Relaxed crystal structures

TlScSe2 (P63/mmc), no spin, relaxed in r2SCAN+rVV10:
{"group": "P6_3/mmc", "cell": {"a": 3.918, "c": 15.387}, "sites": [["Tl", "2d", "1/3", "2/3", 0.75], ["Sc", "2a", 0, 0, 0], ["Se", "4f", "1/3", "2/3", 0.098]]}

ScInS2 (P63/mmc), relaxed in r2SCAN+rVV10:
{"group": "P6_3/mmc", "cell": {"a": 3.714, "c": 14.82}, "sites": [["In", "2d", "1/3", "2/3", 0.75], ["Sc", "2a", 0, 0, 0], ["S", "4f", "1/3", "2/3", 0.0975]]}

TlSc2InS4 (R-3m), relaxed in r2SCAN+rVV10:
{"group": "R-3m", "cell": {"a": 3.744, "c": 45.011}, "sites": [["In", "3a", 0, 0, 0], ["Tl", "3b", 0, 0, 0.5], ["Sc", "6c", 0, 0, 0.0839], ["S", "6c", 0, 0, 0.3853], ["S", "6c", 0, 0, 0.2179]]}

TlSc2InS4 (P-6m2), relaxed in r2SCAN+rVV10:
{"group": "P-6m2", "cell": {"a": 3.731, "c": 15.008}, "sites": [["In", "1a", 0, 0, 0], ["Tl", "1d", "1/3", "2/3", 0.5], ["Sc", "2g", 0, 0, 0.2512], ["S", "2h", "1/3", "2/3", 0.155], ["S", "2i", "2/3", "1/3", 0.3462]]}

TlSc2InSe4 (R-3m), no spin, relaxed in r2SCAN+rVV10:
{"group": "R-3m", "cell": {"a": 3.906, "c": 46.415}, "sites": [["In", "3a", 0, 0, 0], ["Tl", "3b", 0, 0, 0.5], ["Sc", "6c", 0, 0, 0.084], ["Se", "6c", 0, 0, 0.3843], ["Se", "6c", 0, 0, 0.217]]}
